Relaxed surfaces of Li13Zn11N12 (P1)

Miller indices refer to the conventional cell with roughly a = 6.9 Å, b = 7.7 Å, c = 7.7 Å, alpha = 72.5°, beta = 77.1°, gamma = 63.4°. A slab's termination, or an adsorbate's site, needn't be the most stable one. Unless it was free, the lattice is the bulk crystal's, which may come from another functional.

A (011) slab (26 Li, 24 N and 22 Zn atoms), relaxed in r2SCAN with the first 36 atoms held:
72
Lattice="6.8718 0 0 1.7168 8.9484 0 0 0 23.9829" pbc="T T F"
Li 5.061 8.923 9.845
Li 1.796 2.987 9.871
Li 3.438 5.929 9.94
Li 6.857 5.99 9.899
Li 1.798 8.94 9.88
Li 5.073 3.05 10.017
N 3.432 1.954 10.584
N 6.868 2.001 10.621
N 1.701 5.012 10.556
N 5.175 4.997 10.615
N 6.866 7.954 10.586
N 3.431 7.956 10.667
Li 3.329 3.972 11.246
Zn 6.966 3.983 11.23
Zn 1.737 1.014 11.339
Zn 5.124 0.957 11.275
Zn 1.725 6.975 11.283
Zn 5.136 6.995 11.294
Li 1.778 4.976 12.644
Li 6.775 2.047 12.724
Li 3.525 2.117 12.672
Zn 5.079 4.797 12.706
Li 6.86 7.947 12.716
Li 3.43 7.958 12.724
N 1.7 1.026 13.417
N 5.145 0.959 13.386
N 3.4 4.021 13.442
N 6.892 4.011 13.367
N 5.149 6.945 13.416
N 1.711 6.99 13.419
Zn 6.846 0.027 14.089
Zn 3.439 0.081 14.103
Zn 1.728 3.003 14.101
Zn 6.936 5.959 14.127
Li 5.118 2.872 14.214
Zn 3.358 6.003 14.181
Li 5.175 1.014 6.928
Li 3.406 3.957 6.978
Li 6.883 3.979 6.97
Li 1.826 7.004 6.991
Li 5.029 7.014 6.998
Zn 1.708 0.848 7.279
N 3.456 0.042 7.761
N 6.847 0.052 7.796
N 1.709 2.913 7.8
N 5.159 3.025 7.82
N 3.426 5.906 7.798
N 6.862 5.976 7.803
Zn 5.136 4.995 8.414
Zn 6.872 7.946 8.424
Zn 3.552 2.015 8.52
Zn 1.72 5.031 8.467
Zn 6.769 2.062 8.554
Li 3.414 7.783 8.608
Li 6.788 3.945 15.435
Li 1.692 1.023 15.48
Li 3.496 3.962 15.477
Li 5.303 7.053 15.538
Li 5.157 0.833 15.566
Li 1.524 7.106 15.633
N 3.402 0.033 16.237
N 6.858 5.93 16.245
N 0.019 0.043 16.258
N 1.711 2.994 16.253
N 3.426 5.98 16.308
N 5.14 2.994 16.364
Zn 1.689 4.971 16.708
Zn 3.435 7.99 16.716
Zn 3.444 1.979 16.759
Zn 6.842 1.99 16.776
Zn 5.164 4.986 16.789
Li 6.822 7.996 17.092

A (011) slab (26 Li, 24 N and 22 Zn atoms), relaxed in r2SCAN with the first 36 atoms held:
72
Lattice="6.8718 0 0 1.7168 8.9484 0 0 0 24.0423" pbc="T T F"
Li 1.778 4.976 9.828
Li 6.775 2.047 9.909
Li 3.525 2.117 9.857
Zn 5.079 4.797 9.891
Li 6.86 7.947 9.901
Li 3.43 7.958 9.909
N 1.7 1.026 10.601
N 5.145 0.959 10.571
N 3.4 4.021 10.626
N 6.892 4.011 10.552
N 5.149 6.945 10.601
N 1.711 6.99 10.604
Zn 6.846 0.027 11.274
Zn 3.439 0.081 11.288
Zn 1.728 3.003 11.286
Zn 6.936 5.959 11.312
Li 5.118 2.872 11.399
Zn 3.358 6.003 11.366
Li 6.774 3.96 12.644
Li 1.698 1.026 12.697
Li 5.151 0.965 12.739
Li 3.511 3.977 12.678
Li 5.225 6.972 12.669
Li 1.631 7.035 12.815
N 0.016 0.033 13.414
N 3.414 0.049 13.354
N 1.707 2.991 13.384
N 6.862 5.94 13.383
N 3.425 5.987 13.42
N 5.143 2.992 13.465
Zn 3.524 7.968 14.029
Li 6.758 7.957 14.045
Zn 3.438 2.012 14.082
Zn 6.848 2.032 14.093
Zn 1.682 4.942 14.074
Zn 5.167 4.999 14.138
Li 1.829 2.974 6.94
Li 6.874 5.999 6.949
Li 0.024 0.042 6.98
Li 3.394 0.023 6.957
Li 3.418 5.866 7.029
Li 5.05 3.011 7.076
N 1.694 5.021 7.74
N 3.427 1.943 7.79
N 6.868 1.988 7.814
N 5.174 4.99 7.846
N 3.428 7.968 7.832
N 6.869 7.955 7.798
Zn 6.963 3.973 8.342
Zn 5.126 0.97 8.441
Li 3.325 3.955 8.446
Zn 1.712 6.968 8.408
Zn 5.149 6.989 8.421
Zn 1.729 1.034 8.488
Li 3.481 0.029 15.431
Li 1.707 3.009 15.482
Li 5.133 3.004 15.513
Li 3.239 6.085 15.534
Li 7.046 6.14 15.476
Zn 8.515 8.624 15.45
N 3.425 2.034 16.309
N 6.856 2.034 16.34
N 1.7 4.966 16.266
N 5.128 5.001 16.327
N 3.453 8.016 16.27
N 6.828 8.017 16.334
Zn 5.151 6.973 16.73
Zn 1.718 1.028 16.769
Zn 5.127 1.033 16.827
Zn 3.397 4.03 16.775
Zn 6.87 4.061 16.769
Li 1.67 6.865 17.206

A (212) slab (52 Li, 48 N and 44 Zn atoms), relaxed in r2SCAN with the first 72 atoms held:
144
Lattice="9.0974 0 0 -2.5867 13.5235 0 0 0 24.0455" pbc="T T F"
Li 5.888 6.449 9.836
Zn 3.856 0.71 9.905
Zn 0.677 1.935 9.924
Zn 6.575 2.947 9.887
Zn 3.244 4.123 9.906
Zn -0.011 5.26 9.94
Zn 2.599 7.522 9.903
Zn 1.94 10.904 9.932
Zn -0.636 8.606 9.958
Zn 5.191 9.763 10.005
Li -1.138 12.038 10.002
Zn 4.464 13.193 9.99
N 1.967 0.428 10.646
N 7.812 1.488 10.637
N 1.302 3.777 10.631
N 7.176 4.844 10.606
N 0.661 7.122 10.617
N 6.521 8.309 10.647
N 3.258 9.374 10.628
N 5.81 11.66 10.631
N 2.575 12.786 10.592
N 4.572 2.646 10.651
N 3.892 5.989 10.65
N 0.057 10.48 10.657
Li -2.547 13.492 11.244
Li 2.624 2.265 11.342
Li 1.955 5.63 11.317
Li 7.669 6.699 11.345
Li 4.643 7.777 11.282
Li 1.326 9.013 11.345
Li -1.902 10.218 11.259
Li 5.791 1.146 11.392
Li 8.403 3.401 11.404
Zn 5.346 4.649 11.366
Li 3.84 11.317 11.371
Li 0.71 12.402 11.374
Li 2.646 12.841 12.642
Zn 1.944 0.391 12.709
Zn 1.285 3.773 12.738
Zn 0.614 7.102 12.711
Zn 6.532 8.327 12.729
Zn 3.333 9.339 12.693
Zn 0.002 10.516 12.712
Zn 5.844 11.653 12.745
Zn 7.806 1.475 12.764
Zn 4.536 2.631 12.811
Li 7.305 4.907 12.808
Zn 3.809 6.062 12.796
N 2.603 2.243 13.434
N 5.155 4.529 13.437
N 1.92 5.655 13.398
N 4.57 7.881 13.443
N -1.94 10.169 13.437
N 3.934 11.237 13.411
N -2.581 13.515 13.423
N 5.866 1.178 13.453
N -0.598 3.349 13.463
N -1.275 6.82 13.452
N 1.331 9.038 13.456
N 0.651 12.381 13.456
Li 5.896 6.361 14.05
Li 3.988 0.646 14.088
Li 6.54 3.087 14.065
Li -0.618 8.657 14.148
Li -1.287 12.022 14.123
Li 0.671 1.882 14.151
Li 3.185 4.185 14.177
Li 0.055 5.271 14.179
Li 2.549 7.538 14.198
Li 5.161 9.794 14.21
Zn 2.104 11.041 14.172
Li 4.427 13.091 14.151
Li 0.098 0.089 6.812
Li 1.993 5.641 6.986
Zn 4.538 7.839 7.238
Zn -1.929 10.099 7.224
Zn 5.861 1.13 7.27
Zn 2.593 2.253 7.337
Zn -0.636 3.395 7.334
Zn 5.19 4.516 7.252
Zn 7.793 6.733 7.251
Zn 1.302 9.008 7.31
Zn 3.917 11.242 7.258
Zn 0.643 12.393 7.281
N 3.913 0.73 7.738
N 6.5 2.979 7.742
N 5.846 6.387 7.667
N -0.647 8.621 7.745
N 5.211 9.748 7.721
N 1.954 10.893 7.749
N -1.269 11.967 7.707
N 4.535 13.11 7.745
N 0.67 1.906 7.773
N 3.302 4.093 7.795
N -0.048 5.259 7.789
N 2.621 7.557 7.786
Li 7.964 1.323 8.444
Li 1.732 0.305 8.535
Li 1.355 3.933 8.455
Li 3.812 5.98 8.519
Li 0.744 6.993 8.455
Li 2.609 12.755 8.529
Li 4.574 2.639 8.569
Li 7.107 4.927 8.586
Li 6.486 8.247 8.58
Li 3.283 9.376 8.556
Li -0.056 10.527 8.62
Zn 6.045 11.942 8.591
Li 1.985 5.778 15.448
Zn 2.706 2.162 15.504
Zn 8.361 3.367 15.518
Zn 5.896 1.179 15.553
Zn 5.213 4.533 15.605
Zn 7.79 6.8 15.559
Zn 4.581 7.883 15.607
Zn 7.139 10.141 15.599
Li 4.05 11.288 15.592
Zn 6.454 13.495 15.561
Zn 1.314 9.009 15.672
Zn 0.585 12.452 15.667
N 3.933 0.741 16.221
N 6.483 3.038 16.226
N 3.263 4.089 16.246
N 5.863 6.377 16.207
N 2.635 7.577 16.242
N -0.633 8.647 16.238
N 1.915 10.921 16.201
N -1.323 12.045 16.242
N 4.586 13.226 16.242
N 0.694 1.939 16.254
N -0.013 5.233 16.262
N 5.269 9.729 16.266
Zn 1.364 3.89 16.771
Li 2.706 12.754 16.944
Li 3.776 6.025 17.022
Li 0.737 7.045 17.036
Li 3.343 9.474 16.998
Li 1.88 0.446 17.107
Li 7.812 1.522 17.089
Li 4.566 2.615 17.079
Li 7.171 4.905 17.075
Li 6.518 8.267 17.097
Li -0.028 10.518 17.07
Li 5.819 11.645 17.067

A (010) slab (26 Li, 24 N and 22 Zn atoms), relaxed in r2SCAN with the first 24 atoms held:
72
Lattice="6.8718 0 0 -1.7128 7.4931 0 0 0 27.0249" pbc="T T F"
Zn 3.412 3.939 11.496
Zn 0.025 3.929 11.582
N 1.719 5.117 11.786
N 5.155 5.12 11.846
Li 0.083 6.336 12.087
Li 3.36 6.268 12.231
Zn 1.726 1.24 12.714
Zn 5.133 1.214 12.664
N 3.432 2.358 12.896
N -0.013 2.38 12.967
Li 5.062 3.575 13.273
Li 1.812 3.66 13.291
Li 1.616 5.957 13.736
Zn 5.254 5.977 13.734
N 3.462 7.109 14.086
N -0.012 7.164 14.058
Li 3.438 0.739 14.337
Li -0.015 0.81 14.355
Li 3.405 3.005 14.877
Zn 0.015 3.177 14.901
N 1.687 4.345 15.227
N 5.179 4.394 15.17
Zn 3.366 5.41 15.321
Li 0.065 5.576 15.414
Li 4.866 7.184 6.935
Li 0.06 1.959 7.138
Li 3.47 2.348 7.208
Zn 3.553 0.06 7.318
N 1.818 1.106 7.371
N 5.177 1.128 7.358
Li -0.022 4.728 8.201
Zn 3.42 4.936 8.456
N 1.702 5.924 8.481
N 5.118 5.898 8.544
Zn -0.214 7.119 8.66
Li 3.629 7.282 8.846
Zn 1.714 2.13 9.128
Zn 5.202 2.14 9.08
N 3.45 3.217 9.501
N 0.01 3.169 9.583
Li 1.57 4.394 9.848
Li 5.281 4.383 9.876
Zn 1.773 6.718 10.437
Zn 5.098 6.703 10.598
N 1.715 0.379 10.705
N 5.156 0.398 10.762
Li -0.001 1.599 10.907
Li 3.448 1.589 10.9
Zn 1.724 0.435 15.985
Zn 5.14 0.434 16.009
N 3.435 1.524 16.287
N -0.008 1.586 16.255
Li 1.794 2.781 16.534
Li 5.069 2.797 16.505
Zn 1.652 5.073 17.241
Zn 5.206 5.101 17.201
N -0.005 6.318 17.499
N 3.442 6.291 17.478
Li 1.719 7.449 17.633
Li 5.156 7.472 17.63
Zn 3.437 2.349 18.228
Zn -0.007 2.389 18.179
N 1.714 3.527 18.532
N 5.15 3.537 18.499
Li 3.443 4.652 18.92
Li -0.019 4.639 19.015
Zn -0.001 7.457 19.263
Zn 3.439 7.462 19.284
N -0.006 0.859 19.543
N 3.433 0.83 19.574
Li 1.692 2.192 20.064
Li 5.174 2.206 20.056

A (101) slab (39 Li, 36 N and 33 Zn atoms), relaxed in r2SCAN with the first 45 atoms held:
108
Lattice="7.6913 0 0 -0.7749 9.0643 0 0 0 28.638" pbc="T T F"
N 3.01 7.45 11.318
Li 4.598 8.922 11.427
Zn 0.78 2.754 11.534
N 2.301 4.126 11.697
Li 3.818 5.586 11.705
Zn 6.896 8.407 11.981
N 1.508 0.807 12.134
Li 3.066 2.163 12.274
Zn 6.131 5.075 12.429
N -0.044 6.522 12.529
Li 1.504 7.982 12.637
Li 5.264 1.791 12.768
N 6.923 3.225 12.897
Li 0.756 4.587 13.111
Zn 3.799 7.496 13.223
N 5.383 8.929 13.357
Zn 7.537 1.441 13.532
Zn 3.09 4.188 13.671
N 4.595 5.618 13.741
Li 6.124 7.047 13.846
Zn 2.313 0.839 14.138
N 3.781 2.3 14.204
Li 5.431 3.592 14.264
Zn 0.73 6.571 14.489
Li 4.666 0.491 14.6
N 2.29 8.027 14.576
Li -0.034 3.417 14.969
N 1.548 4.752 15.008
Li 3.051 6.153 15.111
N 0.729 1.325 15.416
Zn 6.105 8.907 15.38
Li 2.177 2.839 15.472
Zn 5.382 5.638 15.682
N 6.863 7.076 15.792
Li 0.711 8.476 15.978
Zn 4.523 2.374 16.148
N 6.074 3.801 16.269
Li -0.029 5.272 16.378
Zn 3.069 8.169 16.485
N 5.365 0.477 16.649
Li 6.882 1.937 16.657
Zn 2.269 4.758 16.933
N 3.797 6.222 17.085
Li 5.355 7.578 17.226
Zn 1.504 1.426 17.38
Li 6.79 2.441 7.244
N 6.142 4.346 7.183
Li 0.049 5.423 7.298
Zn 5.019 5.808 7.301
Zn 4.572 3.127 7.434
Zn 3.132 8.84 7.588
N 5.262 1.219 7.654
N 3.822 7.033 7.914
Li 2.615 5.389 8.049
Li 5.377 8.427 8.003
N 2.938 3.462 8.433
Zn 1.608 2.05 8.498
N 2.286 0.19 8.801
Li 3.82 1.62 9.025
Zn 0.149 7.819 8.986
Zn 6.663 4.378 9.163
N 0.717 5.943 9.153
Li 2.443 7.286 9.323
Zn 6.114 1.218 9.514
N -0.012 2.591 9.594
Li 1.434 4.155 9.597
Li 4.644 6.9 9.868
N 6.193 8.394 10.007
Li 0.694 0.757 10.216
Zn 3.82 3.653 10.306
Li 6.781 6.394 10.538
N 5.365 4.965 10.556
Zn 3.096 0.234 10.803
N 4.55 1.686 10.87
Li 6.047 3.058 11.097
Zn 1.477 6.011 11.196
N 3.021 2.876 17.477
Li 4.558 4.346 17.617
Li -0.07 7.235 17.606
N 1.508 8.597 17.815
Li 3.807 0.923 18.027
Zn 6.888 3.836 18.207
N 0.723 5.28 18.197
Zn 2.065 6.761 18.624
Zn 6.085 0.533 18.657
N -0.04 1.976 18.743
Li 1.527 3.534 18.821
Li -0.01 9.049 19.092
Zn 4.569 6.316 19.169
N 6.044 7.752 19.218
Li 7.151 6.095 19.379
Zn 3.777 2.833 19.462
N 5.351 4.326 19.678
Li 2.222 8.838 19.82
N 4.577 1.065 19.934
Li 6.051 2.361 20.183
N 2.986 6.692 20.409
Zn 1.051 1.92 20.525
Li 4.341 8.322 20.578
N 2.309 3.408 20.716
Zn 1.487 5.163 20.796
Li 3.752 4.794 20.977
Zn -0.606 7.891 20.986
N 1.535 0.167 21.096
Zn 6.372 4.913 21.153
Li 3.196 1.464 21.474
N -0.015 6.108 21.56
Li 1.62 7.477 21.776
